Relaxed structures from a DFT study of these cases:
- a Si dangling bond (backed by two Si and one O) with added H near the interface of Al2O3 on Si(001)
- a Si dangling bond (backed by two Si and one O) near the interface of Al2O3 on Si(001)

They can include metastable forms and reference structures, such as a clean host or a free molecule. Learned potentials proposed many of the starting structures, and made any amorphous part.

A periodic cell (Al54H4O93Si104), relaxed in r2SCAN:
255
Lattice="10.8885 0 0 0 10.8885 0 0.0498 0.3116 31.9149" pbc="T T T"
O 4.083 7.129 0.07
Si 8.393 2.577 0.513
Si 0.269 5.367 0.468
Si 5.145 5.956 0.52
Si 6.044 10.439 0.477
Si 10.717 0.436 0.641
Si 2.621 3.256 0.582
Si 7.779 8.783 0.612
Si 3.091 8.299 0.662
Si 6.89 1.358 1.821
Si 9.638 4.155 1.818
Si 1.439 6.998 1.768
Si 6.851 6.998 1.816
Si 1.458 1.611 1.863
Si 9.524 9.711 1.869
Si 4.112 4.39 1.953
Si 4.347 9.705 1.977
Si 5.527 2.862 3.114
Si 8.267 5.603 3.109
Si 0.066 8.328 3.144
Si 2.872 0.21 3.171
Si 8.232 0.155 3.327
Si 0.055 2.87 3.291
Si 2.724 5.686 3.296
Si 5.575 8.287 3.348
Si 6.893 4.239 4.494
Si 9.593 6.971 4.535
Si 1.452 9.712 4.501
Si 4.179 1.565 4.57
Si 1.408 4.269 4.626
Si 4.138 6.983 4.649
Si 9.6 1.518 4.651
Si 6.907 9.662 4.686
Si 0.102 0.143 5.935
Si 2.798 2.897 5.947
Si 8.221 2.91 5.943
Si 5.528 5.579 5.916
Si 2.777 8.371 5.946
Si 5.513 0.18 5.963
Si 0.046 5.631 5.956
Si 8.275 8.299 5.987
Si 1.439 1.517 7.31
Si 6.878 1.54 7.325
Si 4.168 4.247 7.299
Si 9.581 4.263 7.318
Si 6.875 6.94 7.313
Si 1.428 6.993 7.311
Si 4.139 9.707 7.322
Si 9.637 9.684 7.315
Si 2.779 0.159 8.692
Si 8.261 0.161 8.664
Si 0.056 2.877 8.664
Si 5.506 2.9 8.677
Si 2.807 5.615 8.653
Si 8.231 5.604 8.696
Si 0.082 8.342 8.691
Si 5.509 8.323 8.664
Si 4.147 1.527 10.02
Si 1.431 4.249 10.005
Si 4.161 6.958 10.049
Si 9.592 6.996 10.033
Si 6.893 9.683 10.019
Si 9.594 1.52 10.068
Si 6.872 4.243 10.053
Si 1.42 9.691 10.077
Si 5.544 0.189 11.351
Si 2.769 2.865 11.37
Si 8.197 2.867 11.427
Si 0.068 5.625 11.352
Si 5.556 5.623 11.428
Si 2.785 8.308 11.408
Si 8.234 8.332 11.423
Si 0.05 0.152 11.459
Si 4.185 4.188 12.687
Si 9.56 4.301 12.695
Si 4.204 9.7 12.665
Si 1.424 1.533 12.794
Si 6.848 1.494 12.829
Si 1.403 6.944 12.769
Si 6.923 6.976 12.843
Si 9.54 9.694 12.84
Si 10.856 2.947 14.047
Si 2.84 5.527 13.999
Si 5.546 8.43 14.096
Si 2.874 11.008 14.054
Si 5.468 2.869 14.17
Si 8.289 5.576 14.219
Si 10.897 8.286 14.155
Si 8.162 0.152 14.27
Si 4.169 6.976 15.256
Si 1.454 4.198 15.352
Si 1.458 9.684 15.359
Si 9.508 1.662 15.515
Si 6.852 4.197 15.545
Si 4.107 1.487 15.569
Si 9.61 6.954 15.67
Si 6.772 9.694 15.718
Si 0.469 0.608 16.405
Si 2.157 2.296 16.578
Si 5.702 5.904 16.648
Si 2.691 8.145 16.612
Si 0.529 5.816 16.74
Si 7.983 8.105 17.019
Si 5.591 0.44 17.114
Si 7.972 2.719 17.063
O 1.582 7.028 17.134
O 6.862 6.912 17.279
O 6.967 1.385 17.522
H 0.147 0.317 17.831
H 4.914 5.355 17.769
O 3.611 8.712 17.799
O 2.164 2.367 18.239
O 0.439 5.046 18.177
O 8.532 8.756 18.381
O 8.333 3.326 18.492
O 5.184 0.383 18.75
Al 1.598 0.855 19.286
Al 0.995 3.636 19.267
O 1.491 10.031 19.272
Al 7.015 0.869 19.437
Al 3.741 8.246 19.459
O 8.774 0.589 19.61
O 5.438 7.589 19.618
O 0.324 2.04 19.703
O 2.434 4.658 19.66
O 5.349 4.705 19.835
Al 1.137 6.053 19.759
O 7.915 5.571 19.885
Al 8.646 9.599 19.939
O 2.245 7.47 19.993
Al 6.251 6.118 20.072
O 10.685 7.224 20.09
Al 7.688 3.742 20.18
O 6.592 2.297 20.326
O 6.912 10.13 20.313
Al 4.408 0.211 20.445
Al 0.856 8.784 20.355
O 2.861 1.053 20.528
O 0.138 4.721 20.522
Al 3.862 4.417 20.614
Al 9.824 1.553 20.656
Al 9.155 6.556 20.731
O 4.279 9.394 20.696
O 10.171 9.627 20.807
Al 6.019 8.696 20.974
O 8.1 8.063 21.087
O 9.092 3.088 21.207
O 4.109 3.013 21.66
O 6.126 6.591 21.812
O 5.255 0.716 21.921
Al 2.7 1.968 22.046
O 3.417 5.498 22.036
O 10.587 0.897 22.079
Al 5.845 2.496 22.092
O 6.943 4.037 22.072
O 1.37 9.199 22.122
Al 10.515 4.357 22.169
O 1.469 3.243 22.259
O 9.104 5.637 22.277
Al 10.614 9.996 22.53
O 6.211 9.118 22.736
Al 4.677 6.444 22.781
O 7.383 1.649 22.925
Al 8.203 8.402 22.887
Al 6.681 10.914 22.902
Al 8.338 3.105 23.006
Al 2.191 4.662 23.018
Al 7.235 5.547 23.126
O 0.733 5.612 23.064
O 9.994 8.279 23.19
O 8.354 10.18 23.231
O 2.071 0.975 23.339
O 3.986 7.933 23.266
Al 2.431 8.732 23.404
O 10.081 3.119 23.509
Al 0.323 1.685 23.632
O 5.335 2.745 23.988
O 5.494 5.543 24.016
Al 10.897 6.969 23.966
O 7.645 7.132 23.984
O 7.959 4.328 24.349
Al 4.978 9.18 24.258
O 10.694 10.799 24.275
O 2.985 4.044 24.438
O 5.785 10.81 24.511
O 1.469 7.828 24.593
O 3.229 9.806 24.605
Al 4.741 4.195 24.758
Al 9.071 10.471 24.842
Al 2.196 0.414 25.074
Al 5.112 1.413 25.08
O 1.007 1.969 25.4
O 10.241 6.148 25.374
O 3.473 1.528 25.617
Al 8.852 5.084 25.625
Al 7.347 7.677 25.666
O 5.646 8.266 25.653
O 8.506 9.043 25.71
Al 2.285 3.116 25.901
O 8.531 0.615 26.187
Al 1.946 8.364 26.247
O 1.466 10.159 26.415
O 4.49 4.393 26.533
O 1.796 4.9 26.493
O 7.694 6.106 26.48
O 5.861 2.022 26.583
O 3.404 7.376 26.842
O 9.859 4.282 26.887
Al 0.285 5.701 26.94
Al 7.342 1.38 27.192
Al 3.274 5.616 27.16
O 0.723 7.491 27.2
Al 5.116 8.09 27.429
Al 8.202 9.755 27.372
O 2.824 2.816 27.638
Al 4.689 2.861 27.685
O 7.197 8.304 27.675
Al 0.416 10.88 27.676
O 9.935 9.743 27.944
Al 9.681 2.996 28.019
O 7.97 2.654 28.192
Al 7.559 6.616 28.2
O 7.038 10.894 28.228
O 10.592 1.516 28.334
O 5.628 6.558 28.327
O 4.644 9.424 28.387
Al 10.607 8.15 28.502
O 9.342 6.972 28.629
O 4.434 1.357 28.842
O 0.507 5.352 28.793
Al 2.695 1.609 28.896
O 1.788 10.991 28.888
O 5.577 3.775 28.969
O 3.252 5.257 29
Al 5.428 10.754 29.115
O 7.931 5.218 29.296
Al 4.984 5.387 29.445
Al 7.251 3.632 29.519
Al 9.74 5.462 29.62
O 9.949 3.54 29.703
Al 1.761 4.511 29.668
O 1.642 2.703 29.92
O 0.609 8.579 29.869
Al 10.851 2.036 30.132
Al 1.446 9.959 30.31
O 5.737 10.892 30.834
O 0.406 0.408 31.003
O 7.543 3.16 31.14
O 5.55 5.532 31.055
H 8.248 8.719 31.144
O 10.247 6.068 31.177
H 3.529 2.974 31.439
O 2.666 9.652 31.451
O 1.624 4.698 31.607
O 9.784 1.958 31.848
